Relaxed structures from a DFT study of interstitial N at the metastable form of the coincidence interface of Si-terminated NiSi2(111) with O-terminated α-quartz SiO2(0001)

They can include metastable forms and reference structures, such as a clean host or a free molecule. Learned potentials proposed many of the starting structures, and made any amorphous part.

A slab (NNi37O48Si94, net moment 3.8 μB), relaxed in r2SCAN with the first 33 atoms held:
180
Lattice="9.52 3.2978 0 -7.616 6.5957 0 0 0 39.92" pbc="T T F"
Si -4.725 6.438 15.118
Si 0.007 7.894 15.111
Si -1.216 3.281 15.294
Si 3.422 4.505 15.457
O 3.299 1.285 15.722
O 0.062 6.481 15.89
O -1.65 4.631 16.091
O -0.281 2.346 16.247
O 0.057 9.114 16.187
O -5.008 5.403 16.331
O 2.869 5.795 16.277
O 3.897 3.492 16.68
Si -0.904 5.771 17.042
Si 3.814 1.872 17.183
Si 0.181 2.374 17.831
Si 2.185 5.782 17.799
Si 0.182 8.958 17.827
Si -5.48 5.61 17.904
Si 5.989 5.664 18.043
Ni -1.783 7.681 18.413
Ni 2.107 1.283 18.648
Ni 0.314 4.602 18.624
Ni 4.049 4.513 18.654
Ni 2.094 7.889 18.708
Ni -3.618 4.494 18.822
Ni 7.812 4.509 18.758
Si 5.904 3.304 19.25
Si 0.221 0.179 19.264
Si 2.149 3.438 19.348
Si -1.619 3.474 19.327
Si -3.626 6.698 19.329
Si 3.986 6.716 19.282
Si 0.19 6.78 19.31
O 2.364 9.02 6.497
O -2.157 7.378 6.636
O 0.925 4.122 6.863
O 5.605 5.744 6.886
O 2.721 2.311 7.578
O 7.405 3.975 7.667
O -0.723 0.843 8.047
Si 1.934 9.234 8.04
O 4.074 2.458 8.072
Si 1.763 3.576 8.13
Si -2.751 7.577 8.124
Si 6.479 5.286 8.166
O -3.745 6.405 8.602
O 0.894 8.162 8.637
O -2.02 3.09 8.763
O 2.735 4.649 8.853
O -6.346 6.037 9.067
O 0.671 3.005 9.188
O 5.407 4.82 9.294
O -1.658 7.826 9.291
Si -4.888 6.229 9.721
Si -0.809 3.178 9.825
Si -0.178 8.156 9.835
Si 3.929 4.669 9.939
O -0.83 4.641 10.504
O 7.412 2.968 10.632
O -4.492 4.938 10.626
O 2.663 0.953 10.651
O 3.828 3.351 10.871
O 3.705 5.948 10.9
O 0.283 7.017 10.882
O -1.071 2.082 10.984
Si 3.142 2.119 11.642
Si -0.281 5.691 11.584
Si 7.875 4.068 11.709
Si 4.312 7.222 11.66
O 3.095 8.017 12.349
O 1.824 2.605 12.461
O 0.94 5.09 12.476
O -1.55 6.086 12.502
O 4.269 1.53 12.641
O 9.071 3.504 12.629
O 6.608 4.423 12.668
O 5.356 6.73 12.81
Si 1.167 3.763 13.372
Si -2.431 7.059 13.414
Si 2.329 8.982 13.363
Si 5.891 5.468 13.665
O -0.31 3.441 13.964
O -3.429 6.057 14.234
O 1.321 8.033 14.208
O -6.095 6.472 14.27
O -1.409 7.942 14.332
O 4.644 4.796 14.466
O 2.167 3.958 14.63
O -2.6 2.601 14.842
Si -1.712 7.781 20.761
Si 2.131 1.243 20.898
Si 0.26 4.538 20.886
Si 4.037 4.472 20.884
Si 2.121 7.831 20.937
Si -3.538 4.549 21.003
Si 7.845 4.532 20.964
Ni 0.226 0.14 21.742
Ni 5.942 3.375 21.673
Ni -3.589 6.741 21.744
Ni 0.202 6.739 21.72
Ni 4.046 6.691 21.681
Ni -1.634 3.433 21.752
Ni 2.144 3.431 21.761
Si -5.487 5.614 22.437
Si 2.115 5.635 22.435
Si 5.958 5.596 22.417
Si 0.251 2.329 22.476
Si 4.039 2.322 22.464
Si -1.676 5.642 22.467
Si 0.226 8.921 22.457
Si 0.224 0.133 24.05
Si -1.659 3.435 24.041
Si 2.143 3.427 24.045
Si 5.937 3.407 23.991
Si -3.58 6.727 24.034
Si 0.211 6.737 24.024
Si 4.033 6.714 24.005
Ni 5.947 5.608 24.747
Ni 0.245 2.334 24.822
Ni 4.047 2.317 24.811
Ni -5.481 5.611 24.79
Ni -1.683 5.64 24.814
Ni 2.114 5.639 24.787
Ni 0.214 8.93 24.814
Si 4.032 4.525 25.513
Si 2.144 1.219 25.575
Si -3.572 4.506 25.555
Si 0.216 4.536 25.573
Si 7.851 4.535 25.569
Si -1.678 7.826 25.611
Si 2.126 7.83 25.563
Si 0.243 2.337 27.148
Si 4.049 2.299 27.146
Si -5.464 5.612 27.142
Si 2.11 5.637 27.127
Si 5.943 5.599 27.096
Si -1.686 5.654 27.149
Si 0.226 8.931 27.158
Ni 4.019 4.497 27.787
Ni 2.148 1.215 27.887
Ni -3.552 4.487 27.863
Ni 7.864 4.544 27.877
Ni 0.193 4.554 27.887
Ni 2.136 7.836 27.861
Ni -1.677 7.834 27.955
Si 2.105 3.435 28.643
Si 4.032 6.687 28.627
Si 0.254 0.124 28.698
Si 5.942 3.457 28.69
Si -3.576 6.683 28.711
Si 0.235 6.765 28.724
Si -1.665 3.424 28.756
Si 4.022 4.409 30.124
Si 7.913 4.53 30.232
Si 2.261 1.281 30.296
Si -3.537 4.431 30.268
Si 0.174 4.671 30.252
Si 2.168 7.835 30.264
Si -1.789 7.928 30.444
Ni 4.097 6.657 30.823
Ni 1.973 3.574 30.885
Ni 6.022 3.574 30.943
Ni 0.34 0.137 30.956
Ni -3.605 6.543 30.957
Ni 0.234 6.851 30.998
Ni -1.598 3.416 31.092
Ni 3.973 2.36 31.382
Si 0.321 2.228 31.817
Si -5.47 5.499 31.818
Si -1.683 5.739 31.767
Si 0.221 9.037 31.805
Si 5.87 5.619 32.028
Ni 3.747 4.658 32.333
Si 1.698 5.782 32.433
Si 2.048 3.373 33.229
Si 3.787 6.817 33.24
Si -1.655 2.345 33.338
Si -0.212 0.275 33.376
Si -0.836 4.502 33.534
N 0.86 4.719 33.604

A slab (NNi37O48Si94, net moment 3.8 μB), relaxed in r2SCAN with the first 33 atoms held:
180
Lattice="9.52 3.2978 0 -7.616 6.5957 0 0 0 39.92" pbc="T T F"
Si -4.725 6.438 15.118
Si 0.007 7.894 15.111
Si -1.216 3.281 15.294
Si 3.422 4.505 15.457
O 3.299 1.285 15.722
O 0.062 6.481 15.89
O -1.65 4.631 16.091
O -0.281 2.346 16.247
O 0.057 9.114 16.187
O -5.008 5.403 16.331
O 2.869 5.795 16.277
O 3.897 3.492 16.68
Si -0.904 5.771 17.042
Si 3.814 1.872 17.183
Si 0.181 2.374 17.831
Si 2.185 5.782 17.799
Si 0.182 8.958 17.827
Si -5.48 5.61 17.904
Si 5.989 5.664 18.043
Ni -1.783 7.681 18.413
Ni 2.107 1.283 18.648
Ni 0.314 4.602 18.624
Ni 4.049 4.513 18.654
Ni 2.094 7.889 18.708
Ni -3.618 4.494 18.822
Ni 7.812 4.509 18.758
Si 5.904 3.304 19.25
Si 0.221 0.179 19.264
Si 2.149 3.438 19.348
Si -1.619 3.474 19.327
Si -3.626 6.698 19.329
Si 3.986 6.716 19.282
Si 0.19 6.78 19.31
O 2.371 9.025 6.499
O -2.165 7.373 6.632
O 0.917 4.12 6.867
O 5.605 5.749 6.884
O 2.715 2.307 7.578
O 7.406 3.978 7.661
O -0.723 0.845 8.046
Si 1.933 9.236 8.041
O 4.069 2.454 8.068
Si 1.757 3.572 8.132
Si -2.757 7.573 8.121
Si 6.478 5.287 8.162
O -3.752 6.403 8.601
O 0.889 8.164 8.629
O -2.023 3.091 8.764
O 2.731 4.645 8.853
O -6.352 6.037 9.075
O 0.668 3 9.191
O 5.405 4.817 9.287
O -1.661 7.821 9.286
Si -4.891 6.228 9.724
Si -0.813 3.175 9.828
Si -0.182 8.154 9.828
Si 3.929 4.665 9.935
O -0.831 4.636 10.51
O 7.405 2.965 10.628
O -4.494 4.937 10.628
O 2.664 0.952 10.655
O 3.832 3.348 10.869
O 3.707 5.945 10.896
O 0.284 7.014 10.872
O -1.081 2.079 10.984
Si 3.14 2.121 11.643
Si -0.284 5.694 11.582
Si 7.878 4.058 11.707
Si 4.321 7.213 11.66
O 3.11 7.996 12.369
O 1.819 2.614 12.455
O 0.935 5.1 12.483
O -1.556 6.097 12.492
O 9.087 3.49 12.606
O 4.26 1.536 12.651
O 6.62 4.402 12.683
O 5.377 6.714 12.796
Si 1.165 3.768 13.372
Si -2.434 7.062 13.414
Si 2.336 8.976 13.363
Si 5.899 5.457 13.666
O -0.311 3.442 13.963
O -3.43 6.055 14.233
O 1.319 8.036 14.206
O -6.096 6.475 14.271
O -1.41 7.941 14.333
O 4.643 4.796 14.465
O 2.167 3.958 14.629
O -2.599 2.598 14.846
Si -1.713 7.785 20.761
Si 2.128 1.243 20.896
Si 0.256 4.54 20.888
Si 4.037 4.473 20.884
Si 2.12 7.832 20.936
Si 7.845 4.534 20.962
Si -3.539 4.556 21.003
Ni 0.224 0.137 21.74
Ni 5.943 3.38 21.677
Ni -3.591 6.749 21.748
Ni 0.198 6.743 21.723
Ni 4.048 6.696 21.676
Ni -1.639 3.435 21.754
Ni 2.14 3.43 21.758
Si -5.487 5.618 22.437
Si 2.117 5.637 22.422
Si 5.955 5.6 22.424
Si 0.246 2.327 22.468
Si 4.039 2.331 22.467
Si -1.68 5.645 22.466
Si 0.224 8.927 22.463
Si 0.226 0.135 24.046
Si -1.669 3.438 24.042
Si 2.139 3.426 24.041
Si 5.941 3.419 23.995
Si -3.578 6.745 24.036
Si 0.211 6.744 24.027
Si 4.032 6.722 24
Ni 0.234 2.331 24.808
Ni 4.05 2.341 24.816
Ni -5.474 5.621 24.79
Ni -1.685 5.646 24.811
Ni 2.118 5.636 24.761
Ni 5.933 5.618 24.762
Ni 0.218 8.939 24.828
Si 0.217 4.536 25.549
Si 4.021 4.538 25.544
Si 2.133 7.824 25.542
Si 2.143 1.235 25.558
Si -3.574 4.515 25.567
Si 7.837 4.551 25.573
Si -1.684 7.834 25.607
Si 0.231 2.345 27.133
Si -5.467 5.625 27.138
Si 2.107 5.637 27.103
Si 5.914 5.619 27.112
Si -1.696 5.656 27.143
Si 4.042 2.329 27.152
Si 0.219 8.947 27.161
Ni 0.198 4.55 27.844
Ni 3.988 4.529 27.846
Ni 2.141 7.819 27.832
Ni 2.142 1.245 27.858
Ni -3.562 4.501 27.886
Ni 7.833 4.582 27.897
Ni -1.685 7.836 27.948
Si 0.233 0.123 28.593
Si 2.074 3.439 28.715
Si 5.917 3.465 28.687
Si -3.606 6.705 28.706
Si 0.237 6.748 28.663
Si 4.025 6.724 28.706
Si -1.669 3.461 28.767
Si 3.978 4.472 30.163
Si 0.192 4.649 30.199
Si 2.139 7.805 30.234
Si 2.179 1.275 30.274
Si -3.553 4.458 30.291
Si 7.875 4.578 30.252
Si -1.787 7.886 30.394
Ni 0.266 0.122 30.8
Ni 6.012 3.569 30.94
Ni 0.191 6.799 30.909
Ni 1.905 3.497 31.02
Ni -3.707 6.576 30.962
Ni 4.079 6.756 30.961
Ni -1.587 3.491 31.12
Ni 3.995 2.362 31.286
Si -1.79 5.801 31.746
Si 0.2 8.949 31.682
Si 0.217 2.192 31.789
Si -5.597 5.61 31.927
Si 5.945 5.617 31.969
Si 1.605 5.501 32.328
Ni 3.823 4.679 32.351
Si 2.847 2.82 33.115
Si 1.846 9.739 33.163
Si 3.521 6.75 33.334
N -0.336 1.585 33.38
Si -0.598 4.78 33.378
Si -1.683 2.713 33.473

A slab (NNi37O48Si94, net moment 2.7 μB), relaxed in r2SCAN with the first 33 atoms held:
180
Lattice="9.52 3.2978 0 -7.616 6.5957 0 0 0 39.92" pbc="T T F"
Si -4.725 6.438 15.118
Si 0.007 7.894 15.111
Si -1.216 3.281 15.294
Si 3.422 4.505 15.457
O 3.299 1.285 15.722
O 0.062 6.481 15.89
O -1.65 4.631 16.091
O -0.281 2.346 16.247
O 0.057 9.114 16.187
O -5.008 5.403 16.331
O 2.869 5.795 16.277
O 3.897 3.492 16.68
Si -0.904 5.771 17.042
Si 3.814 1.872 17.183
Si 0.181 2.374 17.831
Si 2.185 5.782 17.799
Si 0.182 8.958 17.827
Si -5.48 5.61 17.904
Si 5.989 5.664 18.043
Ni -1.783 7.681 18.413
Ni 2.107 1.283 18.648
Ni 0.314 4.602 18.624
Ni 4.049 4.513 18.654
Ni 2.094 7.889 18.708
Ni -3.618 4.494 18.822
Ni 7.812 4.509 18.758
Si 5.904 3.304 19.25
Si 0.221 0.179 19.264
Si 2.149 3.438 19.348
Si -1.619 3.474 19.327
Si -3.626 6.698 19.329
Si 3.986 6.716 19.282
Si 0.19 6.78 19.31
N 2.451 4.06 5.459
O 3.563 3.959 5.646
O 2.438 8.964 6.576
O 1.531 3.727 6.731
O -2.452 7.714 6.69
O 5.609 5.807 6.954
O 7.387 3.982 7.678
O -0.729 0.827 8.003
Si 1.9 9.204 8.076
O 3.284 2.264 8.173
Si 2.096 3.384 8.209
Si 6.509 5.328 8.194
Si -3.115 7.79 8.184
O 0.769 8.191 8.61
O -1.909 3.074 8.747
O -3.798 6.407 8.687
O 2.805 4.679 8.909
O 0.824 2.915 9.12
O -6.422 6.002 9.162
O -1.853 8.104 9.169
O 5.462 4.863 9.361
Si -0.653 3.11 9.765
Si -4.947 6.196 9.795
Si -0.351 8.235 9.769
Si 3.987 4.674 10.01
O -0.693 4.553 10.485
O 7.353 2.998 10.64
O -4.518 4.885 10.652
O 3.878 3.288 10.849
O 0.054 7.043 10.781
O -5.006 7.492 10.768
O -0.94 2.011 10.922
O 3.732 5.883 11.046
Si -0.34 5.694 11.544
Si 3.124 2.123 11.67
Si 7.876 4.092 11.691
Si 4.289 7.221 11.73
O 3.041 8.037 12.33
O 1.812 2.717 12.422
O -1.658 6.037 12.426
O 0.883 5.206 12.515
O 6.604 4.546 12.604
O 4.226 1.544 12.704
O 9 3.497 12.683
O 5.309 6.806 12.928
Si 1.146 3.846 13.363
Si -2.447 7.037 13.397
Si 2.31 8.994 13.378
Si 5.884 5.5 13.684
O -0.318 3.469 13.961
O -3.419 6.046 14.257
O -6.086 6.483 14.254
O -1.375 7.906 14.275
O 1.35 8.027 14.251
O 4.656 4.772 14.471
O 2.157 3.994 14.62
O -2.595 2.582 14.865
Si -1.713 7.782 20.761
Si 2.131 1.244 20.897
Si 0.26 4.537 20.887
Si 4.039 4.471 20.883
Si 2.123 7.83 20.937
Si -3.537 4.549 21.003
Si 7.847 4.529 20.964
Ni 0.229 0.138 21.74
Ni -1.633 3.429 21.75
Ni 5.943 3.375 21.675
Ni -3.591 6.742 21.743
Ni 0.201 6.738 21.717
Ni 4.049 6.69 21.679
Ni 2.145 3.432 21.762
Si -5.486 5.613 22.44
Si 2.117 5.637 22.433
Si 5.96 5.596 22.418
Si 0.253 2.326 22.473
Si 4.04 2.322 22.464
Si -1.678 5.64 22.46
Si 0.229 8.921 22.454
Si 0.229 0.131 24.047
Si -1.657 3.431 24.038
Si 2.144 3.429 24.046
Si 5.938 3.408 23.993
Si -3.583 6.73 24.032
Si 0.21 6.736 24.021
Si 4.036 6.714 24.004
Ni 0.247 2.331 24.818
Ni 4.046 2.321 24.813
Ni -5.479 5.607 24.795
Ni -1.688 5.635 24.799
Ni 2.113 5.645 24.784
Ni 5.948 5.609 24.751
Ni 0.217 8.928 24.808
Si 4.03 4.528 25.508
Si 2.146 1.216 25.576
Si -3.571 4.506 25.566
Si 0.212 4.537 25.561
Si 7.853 4.534 25.565
Si -1.678 7.822 25.598
Si 2.125 7.835 25.568
Si 0.248 2.336 27.145
Si 4.048 2.301 27.148
Si -5.455 5.613 27.148
Si -1.692 5.646 27.134
Si 2.112 5.643 27.124
Si 5.947 5.603 27.097
Si 0.229 8.932 27.149
Ni 4.018 4.505 27.782
Ni 2.154 1.211 27.89
Ni -3.546 4.484 27.884
Ni 7.868 4.545 27.874
Ni 0.193 4.558 27.865
Ni -1.673 7.823 27.929
Ni 2.136 7.846 27.874
Si 2.101 3.434 28.632
Si 4.031 6.693 28.623
Si 0.254 0.142 28.715
Si 5.943 3.445 28.655
Si -3.569 6.683 28.725
Si 0.234 6.764 28.704
Si -1.658 3.419 28.76
Si 4.023 4.415 30.113
Si 7.928 4.52 30.239
Si 0.177 4.66 30.228
Si 2.256 1.266 30.314
Si -3.539 4.406 30.299
Si 2.157 7.849 30.263
Si -1.751 7.878 30.418
Ni 4.038 6.634 30.831
Ni 6.015 3.547 30.886
Ni 1.986 3.564 30.861
Ni 0.35 0.148 30.986
Ni -3.589 6.523 30.979
Ni 0.224 6.85 30.969
Ni -1.567 3.387 31.1
Ni 4.006 2.326 31.327
Si -5.471 5.486 31.835
Si -1.664 5.683 31.819
Si 0.22 9.031 31.787
Si 0.352 2.275 31.965
Si 5.892 5.598 31.958
Si 1.949 5.761 31.977
Ni 3.795 4.598 32.343
Si 2.615 2.775 33.025
Si -0.547 4.279 33.342
Si 3.964 6.768 33.268
Si -1.741 2.312 33.407
Si 9.231 3.545 33.408

A slab (Ni37O48Si94, net moment 3.8 μB), relaxed in r2SCAN with the first 33 atoms held:
179
Lattice="9.52 3.2978 0 -7.616 6.5957 0 0 0 39.92" pbc="T T F"
Si -4.725 6.438 15.118
Si 0.007 7.894 15.111
Si -1.216 3.281 15.294
Si 3.422 4.505 15.457
O 3.299 1.285 15.722
O 0.062 6.481 15.89
O -1.65 4.631 16.091
O -0.281 2.346 16.247
O 0.057 9.114 16.187
O -5.008 5.403 16.331
O 2.869 5.795 16.277
O 3.897 3.492 16.68
Si -0.904 5.771 17.042
Si 3.814 1.872 17.183
Si 0.181 2.374 17.831
Si 2.185 5.782 17.799
Si 0.182 8.958 17.827
Si -5.48 5.61 17.904
Si 5.989 5.664 18.043
Ni -1.783 7.681 18.413
Ni 2.107 1.283 18.648
Ni 0.314 4.602 18.624
Ni 4.049 4.513 18.654
Ni 2.094 7.889 18.708
Ni -3.618 4.494 18.822
Ni 7.812 4.509 18.758
Si 5.904 3.304 19.25
Si 0.221 0.179 19.264
Si 2.149 3.438 19.348
Si -1.619 3.474 19.327
Si -3.626 6.698 19.329
Si 3.986 6.716 19.282
Si 0.19 6.78 19.31
O 2.584 4.168 5.983
O 2.428 8.969 6.582
O 1.563 3.751 6.721
O -2.415 7.675 6.697
O 5.577 5.803 6.952
O 7.38 3.985 7.673
O -0.743 0.827 8.037
Si 1.886 9.203 8.078
O 3.286 2.253 8.163
Si 6.489 5.324 8.177
Si -3.101 7.768 8.165
Si 2.131 3.363 8.275
O 0.756 8.186 8.612
O -1.934 3.08 8.737
O -3.812 6.401 8.675
O 2.794 4.68 8.934
O 0.79 2.917 9.053
O -6.435 5.996 9.169
O -1.871 8.105 9.184
O 5.457 4.859 9.364
Si -0.679 3.105 9.749
Si -4.956 6.198 9.789
Si -0.362 8.232 9.771
Si 3.995 4.683 10.028
O -0.682 4.546 10.471
O 7.347 2.992 10.649
O 2.602 0.912 10.745
O -4.516 4.9 10.66
O 0.042 7.038 10.781
O -0.936 2.004 10.905
O 3.869 3.295 10.858
O 3.734 5.896 11.051
Si -0.34 5.684 11.54
Si 3.126 2.116 11.672
Si 7.872 4.094 11.688
Si 4.287 7.237 11.737
O 3.033 8.051 12.324
O 1.813 2.704 12.428
O -1.656 6.013 12.429
O 0.888 5.193 12.502
O 6.598 4.565 12.591
O 4.234 1.526 12.687
O 8.993 3.509 12.689
O 5.301 6.818 12.937
Si 1.147 3.84 13.363
Si -2.442 7.023 13.395
Si 2.304 9.003 13.38
Si 5.88 5.507 13.684
O -0.319 3.468 13.959
O 1.348 8.03 14.249
O -3.42 6.043 14.257
O -6.085 6.487 14.252
O -1.37 7.9 14.265
O 4.654 4.772 14.466
O 2.158 3.994 14.618
O -2.594 2.582 14.861
Si -1.713 7.782 20.761
Si 2.131 1.244 20.897
Si 0.26 4.537 20.886
Si 4.039 4.471 20.884
Si 2.123 7.83 20.937
Si -3.538 4.549 21.003
Si 7.847 4.529 20.964
Ni 0.229 0.138 21.74
Ni -1.633 3.429 21.749
Ni 5.943 3.375 21.675
Ni -3.591 6.742 21.743
Ni 0.201 6.738 21.717
Ni 4.048 6.69 21.679
Ni 2.145 3.432 21.762
Si -5.486 5.612 22.44
Si 2.116 5.637 22.433
Si 5.96 5.596 22.418
Si 0.252 2.326 22.473
Si 4.04 2.322 22.464
Si -1.678 5.64 22.46
Si 0.228 8.921 22.454
Si 0.229 0.13 24.048
Si -1.658 3.431 24.038
Si 2.143 3.429 24.046
Si 5.938 3.407 23.993
Si -3.583 6.73 24.032
Si 0.21 6.736 24.021
Si 4.035 6.714 24.004
Ni 0.247 2.33 24.818
Ni 4.046 2.321 24.813
Ni -5.479 5.607 24.795
Ni -1.688 5.635 24.799
Ni 2.113 5.644 24.784
Ni 5.948 5.609 24.751
Ni 0.217 8.928 24.808
Si 4.03 4.528 25.508
Si 2.146 1.216 25.576
Si -3.571 4.506 25.566
Si 0.212 4.537 25.561
Si 7.852 4.534 25.565
Si -1.679 7.822 25.598
Si 2.125 7.834 25.568
Si 0.248 2.336 27.145
Si 4.048 2.301 27.148
Si -5.455 5.613 27.148
Si -1.692 5.645 27.134
Si 2.112 5.643 27.124
Si 5.947 5.603 27.097
Si 0.229 8.932 27.149
Ni 4.018 4.506 27.782
Ni 2.153 1.211 27.89
Ni -3.547 4.484 27.884
Ni 7.867 4.545 27.874
Ni 0.192 4.558 27.865
Ni -1.673 7.823 27.929
Ni 2.136 7.846 27.874
Si 2.1 3.434 28.632
Si 4.031 6.692 28.623
Si 0.253 0.142 28.715
Si 5.942 3.445 28.655
Si -3.569 6.683 28.725
Si 0.234 6.764 28.704
Si -1.658 3.419 28.76
Si 4.023 4.415 30.113
Si 7.928 4.52 30.239
Si 0.177 4.66 30.228
Si 2.256 1.266 30.314
Si -3.539 4.406 30.299
Si 2.157 7.849 30.263
Si -1.751 7.878 30.418
Ni 4.038 6.634 30.831
Ni 6.015 3.547 30.886
Ni 1.985 3.564 30.861
Ni 0.349 0.148 30.986
Ni -3.589 6.523 30.979
Ni 0.224 6.85 30.969
Ni -1.568 3.387 31.1
Ni 4.006 2.326 31.327
Si -5.471 5.486 31.835
Si -1.664 5.683 31.819
Si 0.22 9.031 31.787
Si 0.352 2.275 31.965
Si 5.891 5.597 31.958
Si 1.949 5.762 31.977
Ni 3.795 4.598 32.343
Si 2.615 2.775 33.024
Si -0.547 4.278 33.342
Si 3.962 6.768 33.268
Si -1.742 2.312 33.407
Si 9.231 3.545 33.408
